Relaxed structures from a DFT study of interstitial H in amorphous In-Zn oxide (In:Zn = 1:1)

They can include metastable forms and reference structures, such as a clean host or a free molecule. Learned potentials proposed many of the starting structures, and made any amorphous part.

A periodic cell (HIn36O90Zn36, charge +1), relaxed in r2SCAN:
163
Lattice="12.7562 0 0 0 12.7562 0 0 0 12.7562" pbc="T T T"
O 0.462 7.16 0.179
In 8.953 0.934 0.266
In 8.362 6.018 0.284
In 4.771 7.65 0.276
O 10.912 12.375 0.263
O 6.831 1.657 0.565
O 2.099 3.82 0.579
O 3.927 11.122 0.702
O 3.459 1.058 0.876
O 6.962 7.461 0.888
In 5.461 12.732 0.915
Zn 4.084 4.373 0.956
In 11.171 10.412 1.049
In 10.808 4.225 1.071
In 2.043 12.234 1.106
O 10.364 2.209 1.168
O 3.619 6.163 1.203
O 10.395 6.316 1.178
O 0.627 10.489 1.206
O 6.648 10.907 1.198
O 9.256 9.587 1.264
Zn 11.827 0.935 1.362
O 7.603 4.737 1.739
O 0.814 1.289 1.948
Zn 6.698 3.068 1.881
O 8.679 0.275 2.169
Zn 5.009 10.223 2.206
In 0.02 6.785 2.301
O 4.882 8.297 2.305
O 4.817 3.352 2.43
O 12.592 4.655 2.389
O 11.775 8.62 2.434
In 1.503 3.391 2.513
In 8.261 11.087 2.607
Zn 3.863 1.693 2.721
O 1.725 7.884 2.902
O 5.04 0.224 3.067
In 6.736 7.43 3.076
In 0.947 9.755 3.148
In 3.503 6.912 3.188
In 9.801 8.57 3.163
O 10.46 10.831 3.228
In 9.587 1.76 3.34
O 10.178 3.809 3.266
O 1.965 11.688 3.328
H 10.973 12.314 3.34
O 11.373 0.483 3.394
Zn 8.526 4.869 3.403
O 8.772 6.814 3.499
O 7.723 9.276 3.517
O 7.482 2.363 3.588
O 5.313 6.018 3.948
O 2.404 2.016 3.966
O 2.509 4.852 3.963
Zn 6.617 0.605 4.061
In 0.695 0.661 4.077
Zn 4.584 4.22 4.126
O 4.876 10.351 4.107
Zn 3.751 11.825 4.36
In 11.741 4.47 4.456
O 12.627 6.378 4.534
O 7.676 11.824 4.545
O 0.043 2.669 4.984
O 0.039 9.576 5.008
Zn 11.117 10.621 4.999
In 6.597 9.961 5.241
O 8.308 4.884 5.335
Zn 1.722 6.331 5.44
O 9.48 1.613 5.523
Zn 8.863 6.829 5.497
O 6.816 7.773 5.53
O 10.14 8.514 5.453
In 7.675 2.943 5.598
O 3.321 7.433 5.551
In 2.233 3.314 5.721
Zn 11.963 7.837 5.673
O 4.399 3.284 5.782
Zn 5.125 6.624 5.809
O 0.489 12.362 5.908
O 6.698 1.104 6.073
O 3.644 12.68 6.116
Zn 11.229 2.249 6.243
Zn 4.784 1.494 6.325
Zn 1.085 10.447 6.322
In 8.546 12.505 6.389
O 11.001 4.251 6.46
O 10.439 11.42 6.577
O 1.594 4.982 6.836
O 7.997 10.45 6.863
Zn 1.937 0.336 6.988
Zn 3.774 8.694 7.036
O 5.308 9.97 6.967
Zn 9.682 9.568 7.172
O 12.559 7.083 7.331
Zn 7.251 7.176 7.328
O 2.66 10.3 7.331
Zn 12.398 5.17 7.45
O 2.057 2.216 7.546
Zn 9.272 4.514 7.482
O 7.458 3.439 7.585
O 5.591 6.243 7.646
O 9.073 6.464 7.552
O 11.475 1.35 7.9
O 12.746 10.065 8.018
In 4.356 11.598 7.985
In 11.918 12 7.962
O 4.919 0.979 8.31
Zn 6.813 9.986 8.277
Zn 6.816 1.669 8.38
O 8.292 0.374 8.472
In 6 4.497 8.645
Zn 2.05 4.747 8.739
O 1.047 12.692 8.753
O 7.397 8.311 8.937
Zn 3.582 2.187 8.956
O 3.945 4.104 9.028
O 3.997 8.219 8.968
In 12.114 8.21 8.965
O 10.167 9.014 8.993
In 0.464 2.034 9.098
O 0.117 4.117 9.051
Zn 1.719 10.213 9.059
O 9.699 3.55 9.251
In 9.993 1.348 9.48
O 5.887 11.109 9.47
In 9.073 7.14 9.618
In 5.786 7.469 9.863
O 3.196 11.244 9.89
O 10.963 12.042 9.881
O 6.586 2.876 10.014
O 7.307 5.723 9.957
O 11.132 6.539 10.117
O 1.032 8.689 10.182
O 2.297 1.904 10.435
In 2.779 7.496 10.441
In 7.384 12.224 10.389
Zn 8.166 3.911 10.546
In 11.265 4.232 10.482
Zn 10.24 10.335 10.536
Zn 2.105 12.711 10.47
O 2.089 5.541 10.597
O 11.738 1.926 10.673
Zn 3.921 4.684 10.91
O 8.6 1.07 11.054
O 4.621 6.465 11.234
O 8.5 10.714 11.269
Zn 12.02 0.032 11.403
In 4.55 10.665 11.378
Zn 5.912 2.055 11.615
O 5.819 8.979 11.601
O 5.611 12.717 11.551
O 9.003 7.614 11.698
O 11.552 9.359 11.927
O 9.341 4.446 11.978
O 1.046 12.234 11.972
O 4.527 3.351 12.098
O 3.065 8.846 12.062
In 11.162 7.19 12.166
Zn 2.799 2.295 12.272
O 12.108 4.734 12.252
In 0.985 9.181 12.322
Zn 1.188 5.287 12.362
In 7.724 9.278 12.59

A periodic cell (HIn36O90Zn36, charge +1), relaxed in HSE06:
163
Lattice="12.7562 0 0 0 12.7562 0 0 0 12.7562" pbc="T T T"
O 0.421 7.12 0.191
In 8.945 0.95 0.28
In 8.358 6.01 0.289
In 4.752 7.661 0.272
O 10.913 12.362 0.277
O 6.835 1.662 0.573
O 2.098 3.818 0.598
O 3.939 11.127 0.681
O 3.458 1.045 0.879
O 6.959 7.46 0.868
In 5.463 12.741 0.916
Zn 4.075 4.369 0.964
In 10.812 4.218 1.058
In 11.168 10.404 1.051
In 2.051 12.222 1.102
O 10.359 2.213 1.167
O 3.649 6.169 1.22
O 10.379 6.288 1.151
O 0.627 10.459 1.19
O 6.664 10.931 1.206
O 9.252 9.59 1.267
Zn 11.817 0.929 1.375
O 7.605 4.748 1.749
Zn 6.702 3.077 1.898
O 0.805 1.293 1.962
O 8.696 0.273 2.173
Zn 5.035 10.237 2.207
In 0.026 6.778 2.318
O 4.889 8.313 2.289
O 4.818 3.353 2.436
O 12.59 4.659 2.388
O 11.763 8.596 2.438
In 1.486 3.389 2.516
In 8.27 11.091 2.612
Zn 3.867 1.693 2.719
O 1.726 7.885 2.896
In 6.738 7.44 3.035
O 5.054 0.23 3.061
In 0.94 9.749 3.137
In 3.516 6.942 3.178
In 9.795 8.582 3.171
O 10.466 10.819 3.225
In 9.593 1.759 3.344
O 10.195 3.798 3.267
O 1.963 11.675 3.302
H 10.975 12.316 3.342
O 11.371 0.478 3.403
Zn 8.557 4.878 3.402
O 8.756 6.832 3.484
O 7.715 9.278 3.512
O 7.505 2.365 3.595
O 5.32 6.046 3.931
O 2.394 2.027 3.954
O 2.503 4.857 3.961
Zn 6.637 0.602 4.058
In 0.703 0.663 4.063
Zn 4.56 4.245 4.115
O 4.903 10.363 4.109
Zn 3.757 11.822 4.36
In 11.747 4.46 4.455
O 12.627 6.362 4.535
O 7.694 11.82 4.551
O 0.047 2.671 4.976
O 0.056 9.577 4.997
Zn 11.124 10.613 5.002
In 6.608 9.962 5.245
O 8.332 4.874 5.34
Zn 1.751 6.304 5.42
O 10.147 8.521 5.442
O 9.485 1.606 5.521
Zn 8.809 6.857 5.487
O 3.333 7.441 5.539
In 7.699 2.935 5.599
O 6.849 7.785 5.565
In 2.23 3.307 5.718
Zn 11.969 7.831 5.667
O 4.374 3.272 5.759
Zn 5.145 6.642 5.791
O 0.504 12.369 5.883
O 6.708 1.111 6.064
O 3.642 12.674 6.121
Zn 11.236 2.244 6.249
Zn 4.789 1.491 6.321
Zn 1.076 10.46 6.332
In 8.552 12.505 6.393
O 11.014 4.246 6.453
O 10.447 11.422 6.582
O 1.599 4.975 6.83
O 7.997 10.462 6.867
Zn 1.93 0.343 6.985
Zn 3.773 8.701 7.045
O 5.307 9.983 6.964
Zn 9.681 9.571 7.167
O 12.537 7.087 7.342
O 2.66 10.305 7.342
Zn 12.41 5.168 7.444
Zn 7.23 7.163 7.376
O 2.043 2.22 7.544
Zn 9.273 4.536 7.456
O 7.442 3.444 7.572
O 5.575 6.224 7.626
O 9.061 6.481 7.565
O 11.473 1.337 7.905
O 12.744 10.07 8.027
In 4.356 11.601 7.983
In 11.91 11.995 7.983
O 4.914 0.978 8.302
Zn 6.805 9.988 8.274
Zn 6.815 1.673 8.377
O 8.298 0.382 8.475
In 5.998 4.498 8.633
Zn 2.056 4.735 8.738
O 1.037 12.694 8.753
Zn 3.574 2.186 8.952
O 3.956 4.101 9.029
O 4.001 8.197 8.977
In 12.116 8.208 8.969
O 7.383 8.322 8.965
O 10.177 9.006 8.992
In 0.459 2.03 9.1
O 0.117 4.109 9.052
Zn 1.723 10.206 9.067
O 9.705 3.551 9.242
In 9.991 1.35 9.482
O 5.893 11.135 9.463
In 9.071 7.153 9.619
O 7.289 5.736 9.928
In 5.784 7.481 9.889
O 3.203 11.247 9.904
O 10.96 12.034 9.886
O 6.591 2.884 10.012
O 11.121 6.545 10.138
O 1.025 8.679 10.189
O 2.292 1.905 10.429
In 2.78 7.497 10.444
In 7.396 12.218 10.396
Zn 8.168 3.941 10.515
In 11.261 4.229 10.468
Zn 10.23 10.329 10.534
Zn 2.089 12.708 10.474
O 2.096 5.551 10.595
O 11.728 1.921 10.652
Zn 3.93 4.692 10.904
O 8.623 1.034 11.067
O 4.627 6.474 11.241
O 8.48 10.686 11.253
Zn 12.004 0.038 11.412
In 4.576 10.702 11.373
Zn 5.921 2.074 11.623
O 5.8 9 11.617
O 5.637 12.712 11.562
O 8.985 7.609 11.695
O 11.549 9.339 11.947
O 9.319 4.455 11.973
O 1.044 12.311 12.003
O 4.515 3.353 12.097
O 3.034 8.803 12.082
O 12.108 4.656 12.24
In 11.129 7.198 12.171
Zn 2.792 2.291 12.279
Zn 1.167 5.257 12.343
In 0.97 9.11 12.346
In 7.721 9.276 12.595

A periodic cell (HIn36O90Zn36, charge -1), relaxed in r2SCAN:
163
Lattice="12.7562 0 0 0 12.7562 0 0 0 12.7562" pbc="T T T"
O 0.41 7.145 0.138
In 8.968 0.917 0.283
In 8.364 6.015 0.298
In 4.716 7.639 0.287
O 10.898 12.336 0.295
O 6.839 1.644 0.537
O 2.105 3.801 0.545
O 3.915 11.111 0.695
O 6.898 7.429 0.845
O 3.446 1.039 0.871
In 5.441 12.735 0.91
In 10.829 4.165 1.044
Zn 4.088 4.338 0.96
O 10.421 6.268 1.144
In 11.114 10.369 1.118
In 2.021 12.19 1.143
O 10.395 2.151 1.183
O 3.618 6.12 1.201
O 9.189 9.497 1.208
O 6.598 10.897 1.157
O 0.611 10.462 1.269
Zn 11.774 0.791 1.55
O 7.576 4.722 1.713
O 0.81 1.247 1.938
Zn 6.73 3.028 1.874
O 8.618 0.285 2.182
Zn 4.959 10.201 2.216
O 12.585 4.592 2.347
In 12.653 6.764 2.287
O 4.79 8.278 2.316
O 4.851 3.3 2.401
In 1.494 3.353 2.476
O 11.713 8.639 2.454
In 8.18 11.072 2.566
Zn 3.841 1.672 2.725
O 1.676 7.853 2.697
O 5.068 0.238 3.049
In 6.662 7.431 3.032
O 10.135 3.776 3.24
In 3.373 6.834 3.223
O 10.202 10.732 3.162
In 9.749 8.618 3.262
In 0.863 9.667 3.287
O 2.064 11.725 3.324
In 9.616 1.709 3.368
Zn 8.53 4.886 3.36
O 8.69 6.836 3.425
O 7.611 9.275 3.498
O 11.426 0.56 3.592
O 7.499 2.363 3.596
O 2.563 4.771 3.819
O 2.413 2.017 3.983
O 5.272 6.034 3.957
In 0.766 0.639 4.08
Zn 6.628 0.618 4.059
Zn 4.596 4.21 4.068
O 4.896 10.372 4.118
H 12.529 10.822 4.209
In 11.691 4.451 4.42
O 12.17 6.416 4.36
Zn 3.764 11.84 4.363
Zn 11.091 11.616 4.586
O 7.665 11.836 4.559
O 0.103 2.769 5.044
O 8.275 4.906 5.293
O 0.831 8.778 5.297
In 6.612 9.972 5.254
Zn 8.815 6.8 5.464
O 10.044 8.411 5.49
O 9.469 1.639 5.564
In 7.683 2.968 5.592
O 3.434 7.49 5.643
O 6.837 7.78 5.578
Zn 11.868 7.866 5.608
In 2.215 3.492 5.665
O 4.392 3.357 5.776
Zn 5.163 6.612 5.833
O 0.563 12.347 5.957
O 6.685 1.143 6.086
Zn 1.62 7.039 6.105
O 3.685 12.724 6.115
Zn 11.256 2.262 6.223
Zn 4.764 1.568 6.31
Zn 1.058 10.407 6.26
O 10.48 11.523 6.432
In 8.527 12.531 6.401
O 10.967 4.245 6.475
O 1.629 5.168 6.83
O 8.046 10.479 6.882
Zn 1.985 0.4 6.99
Zn 3.833 8.806 7.045
Zn 9.793 9.656 7.018
O 5.362 10.043 6.988
O 12.603 7.085 7.312
O 2.68 10.388 7.344
Zn 12.399 5.149 7.395
Zn 7.279 7.203 7.356
O 2.055 2.307 7.511
Zn 9.278 4.494 7.523
O 7.461 3.465 7.585
O 9.059 6.422 7.603
O 5.614 6.265 7.699
O 11.486 1.363 7.885
In 11.942 12.021 7.906
O 12.74 10.083 7.98
In 4.369 11.652 7.998
O 4.915 1.028 8.314
Zn 6.874 10.019 8.299
Zn 6.816 1.687 8.361
O 8.29 0.392 8.482
In 6.014 4.509 8.681
Zn 2.052 4.777 8.719
O 1.067 12.723 8.746
Zn 3.562 2.227 8.938
In 12.112 8.237 8.945
O 10.175 9.042 8.926
O 0.117 4.125 9.017
O 3.947 4.134 9.035
O 3.975 8.253 8.975
O 7.39 8.328 8.974
Zn 1.722 10.249 9.04
In 0.472 2.044 9.084
O 9.703 3.528 9.274
In 10.014 1.329 9.482
O 5.895 11.133 9.468
In 9.079 7.158 9.607
In 5.76 7.469 9.854
O 3.2 11.272 9.908
O 10.988 12.04 9.854
O 6.606 2.868 10.017
O 7.298 5.717 10.002
O 11.143 6.556 10.106
O 1.014 8.735 10.176
O 2.295 1.911 10.423
In 2.745 7.521 10.44
In 7.382 12.241 10.4
In 11.278 4.237 10.466
Zn 10.246 10.34 10.511
Zn 2.077 12.716 10.489
Zn 8.173 3.908 10.57
O 2.062 5.56 10.584
O 11.755 1.907 10.661
Zn 3.884 4.697 10.924
O 8.634 1.049 11.065
O 4.583 6.478 11.221
O 8.483 10.688 11.214
Zn 12.007 0.026 11.444
In 4.536 10.669 11.386
O 5.598 12.727 11.545
Zn 5.903 2.053 11.608
O 5.784 8.977 11.589
O 8.99 7.59 11.682
O 11.527 9.377 11.931
O 9.35 4.429 11.992
O 1.036 12.201 11.984
O 4.521 3.345 12.073
O 3.034 8.84 12.072
O 12.141 4.642 12.231
In 11.132 7.228 12.153
Zn 2.797 2.271 12.266
Zn 1.182 5.291 12.376
In 0.961 9.187 12.378
In 7.692 9.257 12.553

A periodic cell (HIn36O90Zn36, charge -1), relaxed in HSE06:
163
Lattice="12.7562 0 0 0 12.7562 0 0 0 12.7562" pbc="T T T"
O 0.374 7.106 0.151
In 8.965 0.927 0.297
In 8.361 6.014 0.311
In 4.712 7.646 0.275
O 10.902 12.321 0.309
O 6.847 1.647 0.547
O 2.1 3.792 0.563
O 3.931 11.115 0.67
O 6.898 7.435 0.834
O 3.452 1.025 0.87
In 5.446 12.74 0.915
In 10.828 4.159 1.028
Zn 4.08 4.318 0.965
O 10.415 6.25 1.127
In 11.114 10.359 1.12
In 2.033 12.177 1.132
O 10.391 2.154 1.18
O 3.65 6.115 1.187
O 9.184 9.508 1.21
O 6.614 10.918 1.171
O 0.621 10.431 1.25
Zn 11.767 0.789 1.56
O 7.566 4.734 1.719
O 0.807 1.24 1.94
Zn 6.731 3.033 1.893
O 8.642 0.281 2.187
Zn 4.978 10.206 2.212
O 12.572 4.587 2.339
In 12.632 6.749 2.294
O 4.784 8.283 2.295
O 4.85 3.3 2.413
O 11.696 8.625 2.45
In 1.469 3.348 2.482
In 8.189 11.075 2.576
Zn 3.84 1.669 2.723
O 1.656 7.827 2.711
O 5.084 0.248 3.045
In 6.649 7.447 3.007
O 10.136 3.767 3.239
In 3.369 6.822 3.174
O 10.204 10.719 3.165
In 9.737 8.623 3.264
In 0.847 9.647 3.273
O 2.082 11.72 3.297
In 9.624 1.709 3.37
Zn 8.542 4.894 3.357
O 8.664 6.852 3.409
O 7.602 9.278 3.499
O 11.432 0.572 3.603
O 7.521 2.365 3.605
O 2.549 4.776 3.803
O 2.392 2.02 3.967
O 5.253 6.067 3.951
In 0.782 0.609 4.053
Zn 6.646 0.621 4.06
Zn 4.571 4.232 4.065
O 4.922 10.382 4.115
H 12.562 10.862 4.148
O 12.139 6.399 4.348
In 11.679 4.442 4.417
Zn 3.776 11.838 4.361
Zn 11.09 11.623 4.585
O 7.68 11.837 4.568
O 0.105 2.796 5.041
O 8.284 4.902 5.292
O 0.81 8.791 5.285
In 6.618 9.977 5.258
Zn 8.773 6.82 5.45
O 10.041 8.409 5.48
O 9.477 1.631 5.563
In 7.716 2.963 5.595
O 6.848 7.794 5.608
Zn 11.862 7.845 5.603
In 2.198 3.49 5.656
O 3.428 7.519 5.687
O 4.353 3.346 5.757
Zn 5.154 6.646 5.83
O 0.568 12.343 5.934
O 6.696 1.159 6.083
Zn 1.623 7.044 6.106
O 3.685 12.723 6.119
Zn 11.269 2.26 6.229
Zn 4.768 1.569 6.306
Zn 1.06 10.4 6.276
O 10.486 11.527 6.439
In 8.533 12.533 6.407
O 10.969 4.241 6.474
O 1.628 5.162 6.824
O 8.046 10.492 6.884
Zn 1.976 0.401 6.98
Zn 9.787 9.657 7.007
O 5.364 10.071 6.988
Zn 3.84 8.828 7.078
O 12.604 7.087 7.316
Zn 12.41 5.142 7.389
Zn 7.265 7.182 7.387
O 2.682 10.407 7.368
O 2.041 2.308 7.508
Zn 9.281 4.51 7.52
O 7.453 3.473 7.575
O 9.052 6.431 7.619
O 5.6 6.256 7.699
O 11.488 1.351 7.89
In 11.942 12.016 7.918
O 12.742 10.087 7.996
In 4.372 11.665 8.001
O 4.912 1.031 8.307
Zn 6.868 10.021 8.297
Zn 6.82 1.694 8.36
O 8.299 0.402 8.486
In 6.018 4.512 8.674
Zn 2.061 4.766 8.713
O 1.061 12.724 8.743
Zn 3.554 2.23 8.93
In 12.12 8.233 8.945
O 10.191 9.032 8.924
O 0.12 4.116 9.018
O 3.962 4.132 9.033
O 3.984 8.252 9.001
O 7.381 8.333 8.989
In 0.472 2.038 9.083
Zn 1.728 10.248 9.059
O 9.712 3.527 9.278
In 10.019 1.326 9.486
O 5.908 11.163 9.462
In 9.079 7.174 9.608
In 5.762 7.475 9.864
O 3.213 11.278 9.926
O 10.991 12.034 9.855
O 6.616 2.876 10.018
O 7.29 5.727 9.978
O 11.135 6.56 10.118
O 1.013 8.719 10.182
O 2.291 1.914 10.416
In 2.752 7.52 10.447
In 7.401 12.234 10.408
In 11.283 4.232 10.451
Zn 10.245 10.335 10.507
Zn 2.072 12.718 10.488
O 11.752 1.903 10.642
Zn 8.178 3.938 10.553
O 2.073 5.567 10.58
Zn 3.897 4.703 10.918
O 8.66 1.012 11.079
O 4.598 6.483 11.22
O 8.472 10.66 11.197
In 4.572 10.705 11.379
Zn 11.999 0.03 11.454
Zn 5.914 2.065 11.616
O 5.775 8.997 11.601
O 5.632 12.721 11.559
O 8.978 7.582 11.681
O 11.528 9.355 11.95
O 9.329 4.44 12.003
O 1.041 12.271 12.006
O 4.509 3.339 12.068
O 3.006 8.791 12.097
O 12.136 4.584 12.217
In 11.107 7.229 12.153
Zn 2.787 2.265 12.272
Zn 1.165 5.261 12.357
In 0.951 9.117 12.404
In 7.694 9.256 12.557

A periodic cell (HIn36O90Zn36, charge +1), relaxed in r2SCAN:
163
Lattice="12.7562 0 0 0 12.7562 0 0 0 12.7562" pbc="T T T"
O 0.471 7.183 0.187
In 8.988 0.923 0.297
In 8.407 6.042 0.328
In 4.795 7.611 0.259
O 10.94 12.319 0.266
O 2.107 3.81 0.532
O 6.861 1.596 0.571
O 3.888 11.113 0.666
O 3.462 1.062 0.844
In 11.176 10.309 0.85
Zn 4.108 4.35 0.944
O 6.978 7.465 0.918
In 5.422 12.715 0.892
In 10.845 4.19 1.089
O 3.577 6.133 1.134
O 0.624 10.475 1.131
In 2.025 12.255 1.068
O 10.432 2.157 1.205
O 10.483 6.329 1.212
O 6.575 10.872 1.151
O 9.258 9.693 1.339
Zn 11.803 0.763 1.52
O 7.647 4.679 1.685
O 0.814 1.324 1.9
Zn 6.759 3.007 1.887
O 8.794 0.2 2.183
Zn 4.904 10.168 2.17
In 12.646 6.862 2.29
O 4.805 8.242 2.289
O 4.88 3.336 2.4
O 12.594 4.693 2.38
O 11.684 8.787 2.437
In 1.505 3.425 2.466
In 8.103 11.098 2.594
Zn 3.863 1.712 2.679
O 1.648 7.911 2.869
O 5.032 0.237 3.046
In 0.936 9.809 3.113
In 3.374 6.833 3.153
In 6.653 7.414 3.157
O 10.206 3.763 3.298
Zn 8.547 4.835 3.349
In 9.723 8.58 3.255
O 1.96 11.728 3.273
In 9.71 1.649 3.396
O 11.484 0.328 3.54
O 8.711 6.798 3.474
O 7.6 9.274 3.493
O 7.569 2.309 3.58
O 2.434 2.049 3.944
O 2.533 4.808 3.854
O 9.965 10.648 3.888
In 0.753 0.755 4.033
O 5.2 6.024 3.971
Zn 6.577 0.652 4.075
Zn 4.587 4.197 4.091
O 4.777 10.344 4.067
Zn 3.731 11.868 4.333
In 11.762 4.52 4.447
O 12.554 6.472 4.51
O 7.561 11.836 4.564
H 9.375 10.617 4.656
O 12.705 9.777 4.944
Zn 11.459 11.541 4.863
O 0.08 2.755 5.017
In 6.495 9.974 5.217
O 8.231 4.872 5.257
Zn 9.023 6.623 5.514
O 6.611 7.812 5.504
O 10.036 8.301 5.516
O 9.514 1.591 5.566
In 7.732 2.925 5.591
O 3.222 7.495 5.618
Zn 11.931 8.036 5.572
In 2.23 3.407 5.68
O 4.388 3.322 5.779
Zn 1.526 6.63 5.779
Zn 4.999 6.624 5.847
O 0.447 12.395 5.862
O 6.692 1.136 6.09
O 3.63 12.722 6.091
Zn 4.768 1.536 6.316
Zn 11.264 2.289 6.257
Zn 1.074 10.447 6.302
In 8.509 12.506 6.416
O 10.971 4.295 6.466
O 10.451 11.483 6.569
O 8.017 10.429 6.797
O 1.587 5.021 6.858
Zn 1.922 0.362 6.953
Zn 3.781 8.767 7.032
Zn 9.754 9.591 7.035
O 5.299 10.049 6.973
Zn 7.271 7.2 7.2
O 12.675 7.154 7.199
O 2.648 10.362 7.307
Zn 12.378 5.204 7.448
O 2.049 2.25 7.506
O 7.488 3.43 7.585
Zn 9.281 4.454 7.593
O 9.024 6.377 7.577
O 5.617 6.256 7.662
O 11.474 1.368 7.911
O 0.002 10.077 8.011
In 4.362 11.649 7.994
In 11.902 12 8
Zn 6.849 10.004 8.242
O 4.919 1.001 8.304
Zn 6.818 1.677 8.396
O 8.278 0.363 8.499
In 6.043 4.511 8.651
Zn 2.059 4.739 8.747
O 1.05 12.708 8.718
Zn 3.573 2.218 8.913
In 12.138 8.207 8.906
O 7.415 8.304 8.86
O 10.188 9.006 8.906
O 0.108 4.133 9.034
O 3.971 4.119 9.012
O 4.021 8.269 8.951
Zn 1.742 10.209 9.044
In 0.471 2.046 9.07
O 9.699 3.515 9.31
In 9.991 1.332 9.496
O 5.914 11.101 9.461
In 9.072 7.152 9.592
In 5.813 7.47 9.809
O 3.209 11.251 9.876
O 10.963 12.046 9.906
O 6.619 2.885 10.031
O 7.338 5.724 9.987
O 11.151 6.525 10.021
O 1.065 8.657 10.132
O 2.297 1.92 10.395
In 2.82 7.477 10.397
Zn 10.231 10.301 10.448
In 7.399 12.199 10.417
Zn 2.118 12.725 10.434
In 11.294 4.194 10.494
Zn 8.177 3.935 10.608
O 2.108 5.535 10.595
O 11.756 1.938 10.672
Zn 3.951 4.674 10.901
O 8.626 1.036 11.084
O 4.654 6.459 11.189
O 8.526 10.669 11.268
Zn 12.03 0.07 11.427
In 4.563 10.629 11.354
O 5.61 12.708 11.534
Zn 5.94 2.037 11.62
O 5.85 8.954 11.585
O 9.056 7.599 11.707
O 11.579 9.282 11.803
O 1.059 12.265 11.934
O 9.399 4.46 12.011
O 3.102 8.829 12.018
O 4.549 3.332 12.082
In 11.215 7.084 12.097
Zn 2.803 2.294 12.233
O 12.117 4.818 12.239
In 1.034 9.152 12.277
Zn 1.236 5.326 12.39
In 7.737 9.261 12.614

A periodic cell (HIn36O90Zn36, charge +1), relaxed in HSE06:
163
Lattice="12.7562 0 0 0 12.7562 0 0 0 12.7562" pbc="T T T"
O 0.444 7.147 0.2
In 8.976 0.947 0.31
In 8.411 6.031 0.339
In 4.761 7.629 0.255
O 10.942 12.298 0.289
O 6.86 1.61 0.577
O 2.101 3.808 0.55
O 3.901 11.12 0.652
O 3.464 1.05 0.851
Zn 4.101 4.34 0.948
O 6.969 7.461 0.877
In 11.174 10.292 0.85
In 5.425 12.726 0.892
In 10.854 4.18 1.075
O 0.624 10.444 1.122
In 2.033 12.244 1.069
O 10.43 2.161 1.196
O 3.609 6.133 1.154
O 10.474 6.295 1.192
O 6.589 10.894 1.151
O 9.254 9.691 1.334
Zn 11.791 0.756 1.54
O 7.646 4.699 1.708
O 0.809 1.321 1.91
Zn 6.76 3.024 1.905
O 8.794 0.207 2.184
Zn 4.936 10.186 2.176
In 12.652 6.851 2.303
O 4.805 8.261 2.27
O 4.878 3.34 2.411
O 12.592 4.693 2.376
O 11.671 8.76 2.434
In 1.495 3.43 2.477
In 8.113 11.099 2.578
Zn 3.874 1.707 2.684
O 1.649 7.905 2.873
O 5.053 0.236 3.042
In 3.386 6.846 3.141
In 6.655 7.424 3.07
In 0.931 9.797 3.105
O 10.227 3.748 3.294
In 9.719 8.595 3.27
O 1.965 11.707 3.253
In 9.711 1.648 3.405
Zn 8.589 4.845 3.36
O 8.686 6.82 3.424
O 7.588 9.275 3.479
O 11.484 0.347 3.558
O 7.586 2.31 3.586
O 2.424 2.061 3.928
O 2.53 4.827 3.856
O 5.222 6.062 3.95
O 9.981 10.658 3.865
In 0.759 0.755 4.018
Zn 6.613 0.633 4.067
Zn 4.566 4.23 4.085
O 4.831 10.352 4.078
Zn 3.745 11.85 4.335
In 11.76 4.511 4.452
O 12.562 6.45 4.508
H 9.359 10.711 4.6
O 7.607 11.819 4.567
O 12.721 9.759 4.933
Zn 11.471 11.539 4.872
O 0.091 2.76 5.01
In 6.533 9.955 5.228
O 8.286 4.858 5.276
Zn 8.816 6.736 5.481
O 6.755 7.78 5.546
O 10.026 8.308 5.495
O 9.511 1.591 5.567
In 7.737 2.922 5.588
O 3.254 7.493 5.622
Zn 11.915 8.003 5.567
In 2.227 3.395 5.679
Zn 1.563 6.598 5.749
O 4.366 3.304 5.752
Zn 5.056 6.649 5.82
O 0.468 12.391 5.832
O 6.702 1.134 6.075
O 3.63 12.705 6.097
Zn 4.774 1.524 6.31
Zn 11.269 2.283 6.264
Zn 1.062 10.447 6.314
In 8.516 12.515 6.428
O 10.996 4.282 6.464
O 10.459 11.495 6.575
O 8.018 10.449 6.814
O 1.596 5.011 6.851
Zn 1.915 0.362 6.951
Zn 9.754 9.597 7.015
O 5.309 10.032 6.969
Zn 3.78 8.757 7.058
O 12.677 7.157 7.204
Zn 7.23 7.189 7.328
O 2.651 10.356 7.318
Zn 12.396 5.202 7.441
O 2.039 2.246 7.505
Zn 9.274 4.493 7.533
O 7.459 3.442 7.567
O 9.009 6.408 7.6
O 5.575 6.245 7.656
O 11.475 1.354 7.918
O 0.001 10.084 8.021
In 4.366 11.638 7.985
In 11.893 11.995 8.025
O 4.915 0.993 8.292
Zn 6.846 10.008 8.25
Zn 6.815 1.686 8.394
O 8.283 0.378 8.504
In 6.031 4.515 8.642
Zn 2.066 4.723 8.744
O 1.038 12.707 8.718
Zn 3.567 2.206 8.913
In 12.141 8.203 8.901
O 7.401 8.329 8.939
O 10.201 9.002 8.9
O 0.112 4.121 9.034
O 3.977 4.107 9.017
O 4.027 8.255 8.979
In 0.467 2.039 9.072
Zn 1.747 10.202 9.05
O 9.699 3.525 9.283
In 9.986 1.342 9.497
O 5.916 11.13 9.455
In 9.08 7.164 9.599
In 5.806 7.487 9.866
O 3.215 11.255 9.886
O 10.959 12.041 9.915
O 6.622 2.893 10.028
O 7.305 5.739 9.961
O 11.147 6.533 10.031
O 1.055 8.649 10.136
O 2.289 1.916 10.392
In 2.811 7.478 10.404
Zn 10.224 10.294 10.444
In 7.407 12.196 10.425
Zn 2.098 12.717 10.438
In 11.284 4.189 10.469
Zn 8.178 3.969 10.569
O 2.11 5.544 10.589
O 11.743 1.939 10.654
Zn 3.952 4.68 10.897
O 8.649 1 11.097
O 4.643 6.466 11.208
O 8.506 10.642 11.248
Zn 12.01 0.075 11.444
In 4.577 10.666 11.354
O 5.633 12.704 11.546
Zn 5.944 2.057 11.625
O 5.823 8.981 11.607
O 9.047 7.584 11.708
O 11.575 9.255 11.823
O 9.374 4.465 12.005
O 3.068 8.8 12.034
O 1.055 12.328 11.965
O 4.53 3.331 12.079
In 11.198 7.066 12.099
Zn 2.791 2.286 12.243
O 12.099 4.782 12.216
In 1.013 9.094 12.297
Zn 1.211 5.292 12.367
In 7.736 9.254 12.607
